Relaxed structures from a DFT study of P on Ge's site next to interstitial H in Ge (Fd-3m); at the measured lattice

They can include metastable forms, forms that only their symmetry keeps from distorting, and reference structures, such as a clean host or a free molecule. Many lattices were held, and may come from another functional. Learned potentials proposed many of the starting structures, and made any amorphous part.

A supercell with the defect (63 Ge, 1 H and 1 P atoms), relaxed in r2SCAN:
65
Lattice="-11.3141 0.0001 0 -0.0001 11.3155 0 0 0 -11.3156" pbc="T T T"
Ge -10.604 0.712 -10.613
Ge -4.991 0.666 -10.608
Ge -7.792 3.578 -10.6
P -10.665 6.308 -10.636
Ge -4.945 6.368 -10.613
Ge -7.793 9.18 -10.582
Ge -2.08 9.181 -10.6
Ge -2.164 3.494 -10.538
Ge -6.377 2.13 -9.193
Ge -0.689 2.121 -9.178
Ge -9.231 5.043 -9.226
Ge -3.537 4.969 -9.178
Ge -0.615 7.742 -9.226
Ge -6.345 7.787 -9.187
Ge -9.185 10.627 -9.187
Ge -3.527 10.596 -9.194
Ge -7.776 0.721 -7.766
Ge -2.126 0.708 -7.785
Ge -4.949 3.531 -7.785
Ge -10.599 3.561 -7.79
Ge -7.791 6.393 -7.786
Ge -2.096 6.373 -7.79
Ge -10.579 9.181 -7.786
Ge -4.937 9.197 -7.766
Ge -9.195 2.129 -6.361
Ge -3.528 2.129 -6.362
Ge -6.395 4.94 -6.405
Ge -0.713 4.944 -6.363
Ge -3.529 7.777 -6.361
Ge -6.358 10.615 -6.359
Ge -0.718 10.578 -6.405
Ge -9.177 7.795 -6.341
Ge -10.625 0.657 -4.985
Ge -7.771 3.534 -4.951
Ge -5.001 6.347 -4.985
Ge -10.609 6.363 -4.957
Ge -2.124 9.201 -4.951
Ge -4.944 0.713 -4.948
Ge -2.12 3.537 -4.935
Ge -7.767 9.205 -4.926
Ge -0.684 2.087 -3.565
Ge -3.57 4.974 -3.565
Ge -6.356 2.127 -3.53
Ge -9.173 4.966 -3.549
Ge -6.371 7.775 -3.523
Ge -0.692 7.799 -3.549
Ge -9.197 10.601 -3.523
Ge -3.53 10.617 -3.53
Ge -10.528 3.479 -2.182
Ge -2.179 6.444 -2.182
Ge -7.776 0.706 -2.119
Ge -2.126 0.72 -2.112
Ge -4.937 3.532 -2.112
H -2.002 3.655 -2.09
Ge -7.803 6.366 -2.086
Ge -10.606 9.169 -2.086
Ge -4.951 9.197 -2.119
Ge -1.101 4.557 -1.125
Ge -9.162 2.126 -0.691
Ge -3.572 2.086 -0.662
Ge -6.356 4.952 -0.714
Ge -3.532 7.81 -0.691
Ge -6.396 10.577 -0.714
Ge -0.706 10.617 -0.714
Ge -9.242 7.731 -0.608

A supercell with the defect (63 Ge, 1 H and 1 P atoms), relaxed in HSE06:
65
Lattice="-11.3141 0.0001 0 -0.0001 11.3155 0 0 0 -11.3156" pbc="T T T"
Ge -10.604 0.712 -10.611
Ge -4.989 0.668 -10.608
Ge -7.792 3.579 -10.599
P -10.664 6.309 -10.634
Ge -4.946 6.368 -10.611
Ge -7.792 9.18 -10.586
Ge -2.079 9.181 -10.599
Ge -2.166 3.492 -10.536
Ge -6.374 2.132 -9.194
Ge -0.689 2.122 -9.178
Ge -9.232 5.045 -9.227
Ge -3.536 4.968 -9.178
Ge -0.613 7.74 -9.227
Ge -6.348 7.787 -9.189
Ge -9.185 10.625 -9.189
Ge -3.525 10.599 -9.194
Ge -7.776 0.719 -7.77
Ge -2.125 0.708 -7.782
Ge -4.949 3.533 -7.782
Ge -10.6 3.562 -7.788
Ge -7.79 6.391 -7.786
Ge -2.096 6.372 -7.788
Ge -10.581 9.182 -7.786
Ge -4.938 9.197 -7.77
Ge -9.193 2.129 -6.363
Ge -3.528 2.129 -6.362
Ge -6.392 4.943 -6.402
Ge -0.711 4.947 -6.361
Ge -3.529 7.779 -6.363
Ge -6.359 10.614 -6.362
Ge -0.715 10.58 -6.402
Ge -9.18 7.792 -6.344
Ge -10.621 0.659 -4.982
Ge -7.773 3.535 -4.951
Ge -10.608 6.364 -4.952
Ge -4.999 6.351 -4.982
Ge -2.122 9.2 -4.951
Ge -4.946 0.711 -4.948
Ge -2.12 3.537 -4.935
Ge -7.77 9.203 -4.93
Ge -0.685 2.089 -3.564
Ge -3.569 4.973 -3.564
Ge -6.356 2.128 -3.532
Ge -9.173 4.965 -3.545
Ge -6.371 7.778 -3.524
Ge -0.692 7.799 -3.545
Ge -9.194 10.601 -3.524
Ge -3.529 10.616 -3.532
Ge -10.529 3.477 -2.181
Ge -2.181 6.443 -2.181
Ge -7.775 0.707 -2.118
Ge -2.125 0.719 -2.113
Ge -4.938 3.532 -2.113
H -2.016 3.642 -2.1
Ge -7.802 6.367 -2.084
Ge -10.605 9.171 -2.084
Ge -4.95 9.197 -2.118
Ge -1.11 4.547 -1.132
Ge -9.163 2.125 -0.691
Ge -3.569 2.089 -0.665
Ge -6.355 4.953 -0.713
Ge -3.532 7.81 -0.691
Ge -6.393 10.58 -0.713
Ge -0.705 10.617 -0.713
Ge -9.243 7.729 -0.607

A supercell with the defect (63 Ge, 1 H and 1 P atoms), relaxed in PBEsol:
65
Lattice="-11.3141 0.0001 0 -0.0001 11.3155 0 0 0 -11.3156" pbc="T T T"
Ge -10.605 0.712 -10.615
Ge -4.989 0.668 -10.611
Ge -7.787 3.583 -10.594
P -10.694 6.279 -10.649
Ge -4.946 6.367 -10.616
Ge -7.798 9.174 -10.586
Ge -2.075 9.186 -10.594
Ge -2.156 3.501 -10.533
Ge -6.373 2.13 -9.192
Ge -0.686 2.121 -9.177
Ge -9.237 5.044 -9.228
Ge -3.537 4.972 -9.177
Ge -0.614 7.736 -9.228
Ge -6.348 7.785 -9.191
Ge -9.187 10.625 -9.191
Ge -3.528 10.599 -9.192
Ge -7.779 0.718 -7.77
Ge -2.128 0.711 -7.783
Ge -4.946 3.53 -7.783
Ge -10.596 3.557 -7.785
Ge -7.795 6.394 -7.787
Ge -2.101 6.376 -7.785
Ge -10.578 9.177 -7.787
Ge -4.939 9.194 -7.77
Ge -9.193 2.125 -6.357
Ge -3.526 2.131 -6.357
Ge -6.395 4.941 -6.409
Ge -0.714 4.944 -6.365
Ge -3.533 7.779 -6.357
Ge -6.361 10.611 -6.365
Ge -0.717 10.578 -6.409
Ge -9.178 7.794 -6.338
Ge -10.629 0.654 -4.98
Ge -4.948 0.709 -4.952
Ge -7.77 3.534 -4.952
Ge -5.003 6.343 -4.98
Ge -10.611 6.361 -4.956
Ge -2.124 9.203 -4.952
Ge -2.118 3.539 -4.929
Ge -7.768 9.205 -4.926
Ge -0.686 2.094 -3.556
Ge -9.17 4.967 -3.55
Ge -3.563 4.972 -3.556
Ge -0.691 7.802 -3.55
Ge -6.353 2.128 -3.532
Ge -6.369 7.777 -3.523
Ge -9.196 10.603 -3.524
Ge -3.53 10.619 -3.532
Ge -10.519 3.477 -2.18
Ge -2.181 6.453 -2.18
Ge -7.774 0.708 -2.119
Ge -2.128 0.722 -2.111
Ge -4.935 3.53 -2.112
H -2.005 3.653 -2.121
Ge -7.804 6.368 -2.084
Ge -10.604 9.168 -2.084
Ge -4.949 9.198 -2.119
Ge -1.088 4.57 -1.122
Ge -9.154 2.126 -0.685
Ge -3.563 2.094 -0.66
Ge -6.355 4.952 -0.718
Ge -3.531 7.818 -0.685
Ge -6.396 10.576 -0.715
Ge -0.706 10.618 -0.718
Ge -9.255 7.718 -0.603

A supercell with the defect (63 Ge, 1 H and 1 P atoms), relaxed in RPBE:
65
Lattice="-11.3141 0.0001 0 -0.0001 11.3155 0 0 0 -11.3156" pbc="T T T"
P -10.704 6.268 -10.666
Ge -10.605 0.711 -10.616
Ge -4.995 0.662 -10.611
Ge -7.786 3.584 -10.593
Ge -4.946 6.367 -10.616
Ge -7.801 9.171 -10.585
Ge -2.073 9.186 -10.593
Ge -2.153 3.505 -10.527
Ge -6.373 2.129 -9.193
Ge -0.683 2.12 -9.174
Ge -9.246 5.045 -9.237
Ge -3.537 4.975 -9.174
Ge -0.613 7.726 -9.237
Ge -6.347 7.785 -9.19
Ge -9.187 10.626 -9.19
Ge -3.528 10.599 -9.193
Ge -7.778 0.719 -7.769
Ge -2.129 0.712 -7.784
Ge -4.945 3.528 -7.784
Ge -10.593 3.558 -7.783
Ge -7.801 6.394 -7.793
Ge -2.099 6.379 -7.783
Ge -10.578 9.172 -7.793
Ge -4.938 9.194 -7.769
Ge -9.193 2.125 -6.354
Ge -3.525 2.132 -6.355
Ge -6.401 4.938 -6.416
Ge -0.715 4.943 -6.364
Ge -3.533 7.779 -6.354
Ge -6.361 10.612 -6.364
Ge -0.72 10.571 -6.416
Ge -9.179 7.793 -6.338
Ge -10.63 0.649 -4.987
Ge -4.948 0.71 -4.951
Ge -5.008 6.342 -4.987
Ge -10.611 6.361 -4.956
Ge -7.769 3.534 -4.949
Ge -2.118 3.54 -4.926
Ge -7.767 9.205 -4.926
Ge -2.124 9.204 -4.949
Ge -0.68 2.092 -3.558
Ge -3.566 4.978 -3.558
Ge -6.35 2.129 -3.53
Ge -9.168 4.971 -3.55
Ge -6.369 7.776 -3.524
Ge -0.687 7.804 -3.55
Ge -9.197 10.604 -3.524
Ge -3.529 10.622 -3.53
Ge -10.513 3.479 -2.178
Ge -2.179 6.458 -2.179
Ge -7.774 0.71 -2.121
Ge -2.127 0.728 -2.11
Ge -4.93 3.53 -2.11
H -2.002 3.657 -2.106
Ge -7.803 6.372 -2.082
Ge -10.6 9.17 -2.082
Ge -4.948 9.198 -2.121
Ge -1.084 4.574 -1.117
Ge -9.152 2.126 -0.682
Ge -3.563 2.094 -0.651
Ge -6.354 4.951 -0.718
Ge -3.532 7.82 -0.682
Ge -6.402 10.571 -0.718
Ge -0.707 10.618 -0.718
Ge -9.26 7.712 -0.6
